Relaxed surfaces of Sc5Te8 (C2/m)

Miller indices refer to the conventional cell with roughly a = 13.7 Å, b = 8.2 Å, c = 9.8 Å, beta = 133.7°. A slab's termination, or an adsorbate's site, needn't be the most stable one. Unless it was free, the lattice is the bulk crystal's, which may come from another functional.

A (11-1) slab with H added as an adsorbate (1 H, 10 Sc and 16 Te atoms), relaxed in RPBE with the first 17 atoms held:
27
Lattice="8.155 0 0 -2.0403 8.0675 0 0 0 25.0739" pbc="T T F"
Te 0.481 2.224 6.144
Te -0.49 6.462 6.098
Sc 3.012 0.859 6.659
Te 4.371 3.381 6.699
Te 3.423 7.305 6.74
Sc 1.808 4.759 6.811
Sc 8.099 -0.001 7.958
Te 2.511 0.701 9.484
Sc 4.06 3.266 9.615
Te 1.518 4.695 9.582
Sc 2.971 7.191 9.742
Te 5.606 5.802 9.885
Te 6.551 1.662 9.954
Te 3.812 3.186 12.62
Te 2.716 7.114 12.689
Sc 5.351 5.724 12.832
Sc 6.303 1.582 12.959
Te 0.701 0.14 13.032
Te -0.272 4.124 13.06
Sc 2.235 4.981 14.549
Sc -0.849 3.935 15.821
Te 4.854 5.497 15.849
Sc -1.701 7.922 15.753
Te 6.062 1.396 15.946
Te 1.908 2.437 16.179
Te 0.618 6.271 16.632
H 1.853 2.875 17.801

A (11-1) slab with H added as an adsorbate (1 H, 10 Sc and 16 Te atoms), relaxed in RPBE with the first 17 atoms held:
27
Lattice="8.155 0 0 -2.0403 8.0675 0 0 0 25.0739" pbc="T T F"
Te 0.481 2.224 6.144
Te -0.49 6.462 6.098
Sc 3.012 0.859 6.659
Te 4.371 3.381 6.699
Te 3.423 7.305 6.74
Sc 1.808 4.759 6.811
Sc 8.099 -0.001 7.958
Te 2.511 0.701 9.484
Sc 4.06 3.266 9.615
Te 1.518 4.695 9.582
Sc 2.971 7.191 9.742
Te 5.606 5.802 9.885
Te 6.551 1.662 9.954
Te 3.812 3.186 12.62
Te 2.716 7.114 12.689
Sc 5.351 5.724 12.832
Sc 6.303 1.582 12.959
Te 0.706 0.135 13.019
Te -0.274 4.124 13.073
Sc 2.237 4.96 14.553
H 1.822 1.534 15.062
Sc -0.849 3.954 15.842
Te 4.862 5.533 15.849
Sc -1.708 7.963 15.762
Te 6.051 1.413 15.922
Te 1.851 2.595 16.429
Te 0.623 6.309 16.624

A (11-1) slab with OH added as an adsorbate (1 H, 1 O, 10 Sc and 16 Te atoms), relaxed in RPBE with the first 17 atoms held:
28
Lattice="8.155 0 0 -2.0403 8.0675 0 0 0 25.0739" pbc="T T F"
Te 0.481 2.224 6.144
Te -0.49 6.462 6.098
Sc 3.012 0.859 6.659
Te 4.371 3.381 6.699
Te 3.423 7.305 6.74
Sc 1.808 4.759 6.811
Sc 8.099 -0.001 7.958
Te 2.511 0.701 9.484
Sc 4.06 3.266 9.615
Te 1.518 4.695 9.582
Sc 2.971 7.191 9.742
Te 5.606 5.802 9.885
Te 6.551 1.662 9.954
Te 3.812 3.186 12.62
Te 2.716 7.114 12.689
Sc 5.351 5.724 12.832
Sc 6.303 1.582 12.959
Te -0.304 4.143 13.084
Te 0.673 0.154 13.244
Sc 2.282 4.851 14.482
Sc 7.15 3.82 15.812
Te 5.679 1.452 15.924
Te 4.83 5.524 15.858
Sc 8.132 0.051 15.996
Te 1.756 2.939 16.618
Te 0.867 5.571 17.064
O -0.812 7.882 17.438
H 1.534 0.252 18.244

A (11-1) slab with OH added as an adsorbate (1 H, 1 O, 10 Sc and 16 Te atoms), relaxed in RPBE with the first 17 atoms held:
28
Lattice="8.155 0 0 -2.0403 8.0675 0 0 0 25.0739" pbc="T T F"
Te 0.481 2.224 6.144
Te -0.49 6.462 6.098
Sc 3.012 0.859 6.659
Te 4.371 3.381 6.699
Te 3.423 7.305 6.74
Sc 1.808 4.759 6.811
Sc 8.099 -0.001 7.958
Te 2.511 0.701 9.484
Sc 4.06 3.266 9.615
Te 1.518 4.695 9.582
Sc 2.971 7.191 9.742
Te 5.606 5.802 9.885
Te 6.551 1.662 9.954
Te 3.812 3.186 12.62
Te 2.716 7.114 12.689
Sc 5.351 5.724 12.832
Sc 6.303 1.582 12.959
Te -0.359 4.135 13.078
Te 0.643 0.15 13.241
Sc 2.19 4.866 14.566
O 1.435 3.324 15.696
Te 5.656 1.369 15.95
Te 4.816 5.311 15.878
Sc -1.91 7.739 15.949
Sc -0.616 3.844 15.968
H 1.904 2.994 16.48
Te 0.537 6.419 16.619
Te 7.523 1.65 18.017

A (11-1) slab (10 Sc and 16 Te atoms), relaxed in RPBE with the first 17 atoms held:
26
Lattice="8.155 0 0 -2.0403 8.0675 0 0 0 25.0739" pbc="T T F"
Te 0.481 2.224 6.144
Te -0.49 6.462 6.098
Sc 3.012 0.859 6.659
Te 4.371 3.381 6.699
Te 3.423 7.305 6.74
Sc 1.808 4.759 6.811
Sc 8.099 -0.001 7.958
Te 2.511 0.701 9.484
Sc 4.06 3.266 9.615
Te 1.518 4.695 9.582
Sc 2.971 7.191 9.742
Te 5.606 5.802 9.885
Te 6.551 1.662 9.954
Te 3.812 3.186 12.62
Te 2.716 7.114 12.689
Sc 5.351 5.724 12.832
Sc 6.303 1.582 12.959
Te 0.688 0.154 12.992
Te -0.305 4.145 13.095
Sc 2.266 4.852 14.616
Sc 0.401 0.081 15.766
Te 4.902 5.606 15.835
Te 5.998 1.458 15.882
Sc -0.803 3.98 15.922
Te 1.729 2.618 16.427
Te 0.659 6.449 16.481

A (11-1) slab with N added as an adsorbate (1 N, 10 Sc and 16 Te atoms), relaxed in RPBE with the first 17 atoms held:
27
Lattice="8.155 0 0 -2.0403 8.0675 0 0 0 25.0739" pbc="T T F"
Te 0.481 2.224 6.144
Te -0.49 6.462 6.098
Sc 3.012 0.859 6.659
Te 4.371 3.381 6.699
Te 3.423 7.305 6.74
Sc 1.808 4.759 6.811
Sc 8.099 -0.001 7.958
Te 2.511 0.701 9.484
Sc 4.06 3.266 9.615
Te 1.518 4.695 9.582
Sc 2.971 7.191 9.742
Te 5.606 5.802 9.885
Te 6.551 1.662 9.954
Te 3.812 3.186 12.62
Te 2.716 7.114 12.689
Sc 5.351 5.724 12.832
Sc 6.303 1.582 12.959
Te 0.628 0.143 13.324
Te -0.285 4.088 13.267
Sc 2.342 4.911 14.496
Te 5.325 1.417 15.792
Te 4.915 5.466 15.916
Sc 7.854 0.267 15.992
Sc -0.862 3.525 16.048
N 0.429 2.016 16.611
Te 2.187 3.051 16.838
Te 0.96 5.595 17.12

A (11-1) slab with N added as an adsorbate (1 N, 10 Sc and 16 Te atoms), relaxed in RPBE with the first 17 atoms held:
27
Lattice="8.155 0 0 -2.0403 8.0675 0 0 0 25.0739" pbc="T T F"
Te 0.481 2.224 6.144
Te -0.49 6.462 6.098
Sc 3.012 0.859 6.659
Te 4.371 3.381 6.699
Te 3.423 7.305 6.74
Sc 1.808 4.759 6.811
Sc 8.099 -0.001 7.958
Te 2.511 0.701 9.484
Sc 4.06 3.266 9.615
Te 1.518 4.695 9.582
Sc 2.971 7.191 9.742
Te 5.606 5.802 9.885
Te 6.551 1.662 9.954
Te 3.812 3.186 12.62
Te 2.716 7.114 12.689
Sc 5.351 5.724 12.832
Sc 6.303 1.582 12.959
Te -0.295 4.194 13.016
Te 0.723 0.142 13.123
Sc 2.247 4.778 14.473
N 6.363 1.641 15.059
Sc 7.731 0.268 15.669
Sc 6.978 3.571 15.678
Te 4.816 5.546 15.842
Te 1.714 2.397 16.174
Te 5.593 1.478 17.066
Te 0.937 4.874 17.227

A (11-1) slab with O added as an adsorbate (1 O, 10 Sc and 16 Te atoms), relaxed in RPBE with the first 17 atoms held:
27
Lattice="8.155 0 0 -2.0403 8.0675 0 0 0 25.0739" pbc="T T F"
Te 0.481 2.224 6.144
Te -0.49 6.462 6.098
Sc 3.012 0.859 6.659
Te 4.371 3.381 6.699
Te 3.423 7.305 6.74
Sc 1.808 4.759 6.811
Sc 8.099 -0.001 7.958
Te 2.511 0.701 9.484
Sc 4.06 3.266 9.615
Te 1.518 4.695 9.582
Sc 2.971 7.191 9.742
Te 5.606 5.802 9.885
Te 6.551 1.662 9.954
Te 3.812 3.186 12.62
Te 2.716 7.114 12.689
Sc 5.351 5.724 12.832
Sc 6.303 1.582 12.959
Te -0.351 4.182 12.936
Te 0.687 0.145 13.273
Sc 2.201 4.745 14.434
Sc -0.761 4.162 15.813
Te 4.703 5.472 15.84
Te 5.963 1.676 15.913
O 1.149 4.21 15.903
Sc 6.085 7.928 16.017
Te 0.272 6.65 17.474
Te 0.775 0.469 18.7

A (11-1) slab with CO added as an adsorbate (1 C, 1 O, 10 Sc and 16 Te atoms), relaxed in RPBE with the first 17 atoms held:
28
Lattice="8.155 0 0 -2.0403 8.0675 0 0 0 25.0739" pbc="T T F"
Te 0.481 2.224 6.144
Te -0.49 6.462 6.098
Sc 3.012 0.859 6.659
Te 4.371 3.381 6.699
Te 3.423 7.305 6.74
Sc 1.808 4.759 6.811
Sc 8.099 -0.001 7.958
Te 2.511 0.701 9.484
Sc 4.06 3.266 9.615
Te 1.518 4.695 9.582
Sc 2.971 7.191 9.742
Te 5.606 5.802 9.885
Te 6.551 1.662 9.954
Te 3.812 3.186 12.62
Te 2.716 7.114 12.689
Sc 5.351 5.724 12.832
Sc 6.303 1.582 12.959
Te 0.69 0.153 12.987
Te -0.308 4.145 13.082
Sc 2.237 4.838 14.612
Sc 0.395 0.079 15.754
Te 4.887 5.609 15.824
Te 5.986 1.442 15.877
Sc -0.813 3.977 15.975
Te 1.738 2.605 16.432
Te 0.665 6.468 16.473
C -0.876 3.892 18.364
O -0.869 3.848 19.506

A (11-1) slab with C added as an adsorbate (1 C, 10 Sc and 16 Te atoms), relaxed in RPBE with the first 17 atoms held:
27
Lattice="8.155 0 0 -2.0403 8.0675 0 0 0 25.0739" pbc="T T F"
Te 0.481 2.224 6.144
Te -0.49 6.462 6.098
Sc 3.012 0.859 6.659
Te 4.371 3.381 6.699
Te 3.423 7.305 6.74
Sc 1.808 4.759 6.811
Sc 8.099 -0.001 7.958
Te 2.511 0.701 9.484
Sc 4.06 3.266 9.615
Te 1.518 4.695 9.582
Sc 2.971 7.191 9.742
Te 5.606 5.802 9.885
Te 6.551 1.662 9.954
Te 3.812 3.186 12.62
Te 2.716 7.114 12.689
Sc 5.351 5.724 12.832
Sc 6.303 1.582 12.959
Te -0.313 4.128 13.021
Te 0.717 0.162 13.132
Sc 2.192 4.833 14.512
Sc 0.225 0.064 15.841
Sc -0.967 4.05 15.797
Te 4.812 5.666 15.833
Te 5.955 1.495 15.95
C 0.951 5.01 16.277
Te 1.757 3.076 16.876
Te 0.15 6.473 17.577

A (11-1) slab with C added as an adsorbate (1 C, 10 Sc and 16 Te atoms), relaxed in RPBE with the first 17 atoms held:
27
Lattice="8.155 0 0 -2.0403 8.0675 0 0 0 25.0739" pbc="T T F"
Te 0.481 2.224 6.144
Te -0.49 6.462 6.098
Sc 3.012 0.859 6.659
Te 4.371 3.381 6.699
Te 3.423 7.305 6.74
Sc 1.808 4.759 6.811
Sc 8.099 -0.001 7.958
Te 2.511 0.701 9.484
Sc 4.06 3.266 9.615
Te 1.518 4.695 9.582
Sc 2.971 7.191 9.742
Te 5.606 5.802 9.885
Te 6.551 1.662 9.954
Te 3.812 3.186 12.62
Te 2.716 7.114 12.689
Sc 5.351 5.724 12.832
Sc 6.303 1.582 12.959
Te 0.683 0.156 12.836
Te -0.36 4.121 13.221
Sc 2.2 4.889 14.532
Sc 1.003 0.283 15.616
Te 5.868 1.197 15.998
Sc -0.697 3.936 16.04
Te 4.71 5.609 16.002
C 5.191 7.651 16.15
Te 1.849 2.805 16.627
Te 0.694 6.344 16.664

A (11-1) slab with Sc4Te12 beyond the crystal's formula (9 Sc and 20 Te atoms), relaxed in r2SCAN+rVV10:
29
Lattice="7.9147 0 0 -2.0378 7.9013 0 0 0 30.0955" pbc="T T F"
Te 3.49 3.214 7.683
Te 3.057 0.418 7.966
Te 1.578 4.329 9.344
Sc 2.912 6.953 10.404
Sc 4.02 2.952 10.539
Te 5.386 5.479 10.498
Te 2.338 0.383 10.622
Te 6.417 1.471 10.561
Te 2.62 6.834 13.236
Te 3.686 2.891 13.326
Sc 5.23 5.446 13.367
Sc 6.226 1.41 13.499
Te -0.249 3.925 13.746
Te -1.246 7.899 13.725
Sc 2.235 4.644 15.048
Te 4.733 5.307 16.348
Te 5.741 1.307 16.368
Sc -1.729 7.803 16.593
Sc -0.747 3.771 16.726
Te 1.875 2.384 16.771
Te 0.801 6.32 16.862
Te 4.214 0.819 19.481
Te -1.92 7.687 19.539
Sc 1.5 2.248 19.558
Te -0.914 3.8 19.587
Sc 0.537 6.283 19.692
Te 2.966 4.635 20.748
Te 3.562 0.498 22.134
Te 1.833 2.737 22.413

A (11-1) slab with Te4 beyond the crystal's formula (10 Sc and 20 Te atoms), relaxed in r2SCAN+rVV10:
30
Lattice="7.9147 0 0 -2.0378 7.9013 0 0 0 30.1132" pbc="T T F"
Te 2.488 4.255 7.66
Te 1.649 1.661 7.96
Te -0.549 6.347 9.87
Te 0.24 2.252 10.278
Sc 2.993 0.831 10.516
Sc 1.857 4.761 10.476
Te 4.397 3.283 10.641
Te 3.373 7.194 10.551
Sc 5.916 7.703 11.905
Te 2.438 0.639 13.331
Te 1.41 4.565 13.285
Sc 3.884 3.163 13.472
Sc 2.86 6.992 13.496
Te 6.427 1.644 13.665
Te 5.462 5.587 13.738
Te 3.696 3.099 16.448
Te 2.623 7.057 16.375
Sc 6.239 1.58 16.641
Sc 5.226 5.652 16.617
Te 0.799 0.178 16.828
Te -0.23 4.104 16.783
Sc 2.169 4.942 18.209
Te 5.726 1.46 19.473
Sc -0.784 3.912 19.597
Te 4.712 5.45 19.562
Sc -1.687 7.884 19.638
Te 1.968 2.491 19.835
Te 0.719 6.298 20.243
Te 0.559 3.082 22.153
Te 7.635 0.488 22.453

A (11-1) slab with Te2 beyond the crystal's formula (10 Sc and 18 Te atoms), relaxed in r2SCAN+rVV10:
28
Lattice="7.9147 0 0 -2.0378 7.9013 0 0 0 30.1132" pbc="T T F"
Te 0.637 6.394 8.243
Te 0.465 2.036 9.865
Sc 2.91 0.612 10.359
Te 4.283 3.139 10.424
Sc 1.792 4.583 10.456
Te -0.839 5.85 10.478
Te 3.381 7.104 10.668
Sc 7.821 0.189 11.925
Te 2.465 0.649 13.244
Sc 3.961 3.174 13.302
Te 1.437 4.51 13.28
Sc 2.841 6.976 13.535
Te 5.488 5.668 13.667
Te 6.391 1.667 13.857
Te 3.732 3.077 16.257
Te 2.597 6.977 16.446
Sc 5.244 5.668 16.578
Te 0.771 0.233 16.833
Sc 6.162 1.569 16.811
Te -0.257 4.094 16.87
Sc 2.302 4.555 18.188
Te 4.704 5.54 19.445
Te 1.01 6.795 19.635
Sc 0.416 0.16 19.658
Te 5.84 1.604 19.689
Sc -0.702 4.131 19.754
Te 1.744 2.707 20.248
Te -0.467 6.251 21.87

A (11-1) slab with Te6 beyond the crystal's formula (20 Sc and 38 Te atoms), relaxed in r2SCAN+rVV10:
58
Lattice="8.1599 0 0 3.9532 15.3279 0 0 0 30.1132" pbc="T T F"
Te 7.687 12.086 7.489
Te 5.234 13.233 7.936
Te 1.987 6.089 8.19
Te 10.312 14.199 9.84
Te 4.038 6.814 9.988
Te 8.126 6.764 10.026
Te 6.114 14.502 10.253
Te 4.054 2.609 10.444
Sc 8.109 12.265 10.36
Te 8.065 2.614 10.486
Sc 6.019 4.582 10.549
Sc 4.106 12.179 10.508
Sc 2.014 4.493 10.603
Te 10.16 10.227 10.598
Te 6.098 10.197 10.665
Sc 11.943 15.29 11.853
Sc 2.032 7.749 12.052
Te 6.018 5.198 13.196
Te 8.081 12.824 13.219
Te 1.984 5.134 13.34
Te 4.026 12.798 13.335
Sc 4.041 3.032 13.383
Sc 8.021 3.12 13.501
Sc 6.129 10.79 13.45
Sc 10.054 10.865 13.528
Te 1.926 1.044 13.651
Te 6.02 0.97 13.674
Te 8.089 8.616 13.742
Te 4.005 8.719 13.829
Te 3.989 3.286 16.284
Te 8.065 3.389 16.371
Te 10.134 11.035 16.439
Te 6.068 10.961 16.462
Sc 6.101 1.141 16.585
Sc 8.134 8.885 16.612
Sc 1.866 1.215 16.663
Sc 3.954 8.973 16.73
Te 6.011 6.871 16.773
Te 7.922 14.535 16.778
Te 1.976 6.807 16.917
Te 3.866 14.509 16.894
Sc 5.962 4.256 18.062
Sc 8.165 12.043 18.26
Te 1.897 1.808 19.449
Te 5.994 1.778 19.515
Sc 5.98 7.512 19.51
Sc 1.975 7.423 19.564
Te 8.09 9.391 19.627
Sc 7.842 15.154 19.605
Te 3.94 9.396 19.67
Sc 11.999 15.068 19.753
Te 5.834 12.831 19.86
Te 3.956 5.191 20.125
Te 8.028 5.241 20.087
Te 9.796 13.134 20.273
Te 6.007 5.916 21.923
Te 6.714 14.1 22.178
Te 4.26 15.247 22.625

A (11-1) slab with Sc3Te10 beyond the crystal's formula (8 Sc and 18 Te atoms), relaxed in r2SCAN+rVV10:
26
Lattice="7.9147 0 0 -2.0378 7.9013 0 0 0 30.1132" pbc="T T F"
Te 1.214 0.335 8.202
Te -0.503 6.2 10.044
Te 0.37 2.2 10.067
Te 3.386 7.467 10.531
Sc 2.983 0.876 10.56
Te 3.813 3.67 10.779
Sc 5.843 7.846 11.85
Te 1.718 4.485 12.474
Te 2.452 0.598 13.361
Sc 2.919 7.069 13.416
Sc 4.011 3.125 13.565
Te 6.502 1.702 13.717
Te 5.498 5.67 13.784
Te 2.587 6.974 16.329
Te 3.621 3.041 16.396
Sc 6.112 1.618 16.549
Sc 5.166 5.576 16.697
Te -0.244 4.145 16.752
Te 0.491 0.258 17.639
Sc 2.242 4.799 18.263
Te 6.31 1.074 19.334
Sc -0.775 3.867 19.553
Te 4.699 5.177 19.582
Te 1.838 2.543 20.046
Te 0.674 6.445 20.069
Te 0.994 4.408 21.911

A (11-1) slab with Sc4Te18 beyond the crystal's formula (14 Sc and 34 Te atoms), relaxed in r2SCAN+rVV10:
48
Lattice="7.9147 0 0 -4.0757 15.8027 0 0 0 30.0955" pbc="T T F"
Te 3.002 3.827 7.699
Te 2.17 6.452 8.063
Te 1.137 2.77 9.494
Te 2.133 9.549 9.643
Te 2.625 0.507 9.771
Sc 3.951 2.94 10.434
Sc 3.496 7.115 10.415
Te 5.655 5.273 10.499
Te 4.708 9.686 10.535
Te 6.33 1.311 10.769
Te 1.713 14.35 11.13
Te 2.574 6.94 13.093
Te 1.615 11.164 13.069
Te 3.64 3.013 13.282
Sc 5.221 5.544 13.348
Sc 4.063 9.467 13.472
Te 0.421 15.026 13.488
Te -1.315 8.069 13.553
Te -2.337 12.004 13.605
Sc 3.163 13.565 13.661
Te 0.761 0.172 13.803
Sc 6.216 1.611 13.76
Te -0.26 4.055 13.784
Sc 2.208 4.743 15.048
Sc 0.17 12.644 15.048
Te 4.676 5.431 16.312
Sc -1.799 7.875 16.335
Te 3.656 9.315 16.292
Sc -2.823 11.724 16.434
Te 5.732 1.417 16.542
Te 2.678 13.285 16.49
Sc 0.353 0.02 16.623
Te -0.08 10.263 16.608
Sc -0.804 3.942 16.748
Te 0.776 6.473 16.814
Te 1.843 2.546 17.003
Te -1.274 14.125 17.026
Te -1.372 10.939 18.966
Te -1.914 8.175 19.326
Te 6.676 4.213 19.596
Te 3.548 15.603 19.56
Sc 0.92 2.371 19.68
Sc 0.465 6.547 19.661
Te 1.792 8.979 20.325
Te -1.792 15.74 20.452
Te 3.28 6.717 20.601
Te 2.246 3.034 22.033
Te 1.414 5.659 22.396

A (11-1) slab with Sc4Te10 beyond the crystal's formula (9 Sc and 18 Te atoms), relaxed in r2SCAN+rVV10:
27
Lattice="7.9147 0 0 -2.0378 7.9013 0 0 0 30.0955" pbc="T T F"
Te 2.617 2.629 8.187
Te 1.498 4.52 9.882
Te 2.499 0.618 10.105
Sc 3.092 7.05 10.442
Te 5.516 5.596 10.497
Te 6.498 1.614 10.563
Sc 4.111 3.132 10.613
Te 2.562 6.952 13.183
Te 3.69 3.003 13.354
Sc 5.24 5.594 13.405
Sc 6.221 1.518 13.522
Te 0.776 0.135 13.738
Te -0.259 4.035 13.751
Sc 2.208 4.743 15.048
Te 4.676 5.452 16.344
Te 5.678 1.45 16.358
Sc 0.233 0.067 16.573
Sc -0.823 3.893 16.691
Te 0.727 6.483 16.741
Te 1.855 2.535 16.913
Sc 0.306 6.354 19.483
Te 5.833 7.873 19.532
Te 6.815 3.89 19.599
Sc 1.325 2.436 19.653
Te 3.956 0.967 19.991
Te 2.919 4.966 20.214
Te 1.8 6.858 21.909
